Relaxed crystal structures

PbZrF8 (I-4m2), relaxed in r2SCAN+rVV10:
{"group": "I-4m2", "cell": {"a": 6.586, "c": 5.708}, "sites": [["Pb", "2a", 0, 0, 0], ["Zr", "2c", 0, 0.5, 0.25], ["F", "8i", 0.1949, 0, 0.6767], ["F", "8i", 0.3143, 0, 0.0682]]}

PbZrF8 (P-1), relaxed in r2SCAN+rVV10:
{"group": "P-1", "cell": {"a": 5.595, "b": 5.687, "c": 7.972, "alpha": 89.93, "beta": 108.45, "gamma": 90.24}, "sites": [["Zr", "2i", 0.2085, 0.1764, 0.1705], ["Pb", "2i", 0.2129, 0.3216, 0.6721], ["F", "2i", 0.1383, 0.8422, 0.0345], ["F", "2i", 0.1484, 0.6657, 0.5279], ["F", "2i", -0.0122, 0.4619, 0.1953], ["F", "2i", -0.0051, 0.0206, 0.6997], ["F", "2i", 0.4591, 0.4792, 0.218], ["F", "2i", 0.4739, 0.0169, 0.7242], ["F", "2i", 0.3349, 0.2651, 0.4512], ["F", "2i", 0.3294, 0.2308, 0.9547]]}

PbZrF8 (Pc), relaxed in r2SCAN+rVV10:
{"group": "Pc", "cell": {"a": 5.602, "b": 5.688, "c": 7.966, "beta": 108.36}, "sites": [["Zr", "2a", 0.211, 0.9279, 0.171], ["Pb", "2a", 0.7891, 0.5734, 0.8276], ["F", "2a", 0.1461, 0.5915, 0.0334], ["F", "2a", 0.8599, 0.9116, 0.9714], ["F", "2a", 0.9919, 0.2184, 0.1921], ["F", "2a", 0.0076, 0.2772, 0.7984], ["F", "2a", 0.4617, 0.2263, 0.2203], ["F", "2a", 0.5281, 0.2651, 0.7771], ["F", "2a", 0.3196, 0.0157, 0.4512], ["F", "2a", 0.6557, 0.4834, 0.5448]]}

PbAlF7 (Cmme), relaxed in r2SCAN+rVV10:
{"group": "Cmme", "cell": {"a": 7.097, "b": 11.934, "c": 4.913}, "sites": [["Pb", "4a", 0.25, 0, 0], ["Al", "4f", 0.25, 0.25, 0.5], ["F", "4g", 0, 0.25, 0.3986], ["F", "8m", 0, 0.0431, 0.2259], ["F", "16o", 0.1903, 0.1436, 0.7468]]}

PbZrF8 (Pc), relaxed in r2SCAN:
{"group": "Pc", "cell": {"a": 5.651, "b": 5.686, "c": 8.017, "beta": 107.13}, "sites": [["Zr", "2a", 0.211, 0.9222, 0.171], ["Pb", "2a", 0.7896, 0.5794, 0.8286], ["F", "2a", 0.1451, 0.5929, 0.0292], ["F", "2a", 0.861, 0.9109, 0.9767], ["F", "2a", 1.0013, 0.2145, 0.1978], ["F", "2a", -0.0005, 0.2815, 0.7943], ["F", "2a", 0.469, 0.2176, 0.2286], ["F", "2a", 0.5204, 0.2736, 0.7698], ["F", "2a", 0.3115, 0.0019, 0.4517], ["F", "2a", 0.6641, 0.4988, 0.5459]]}
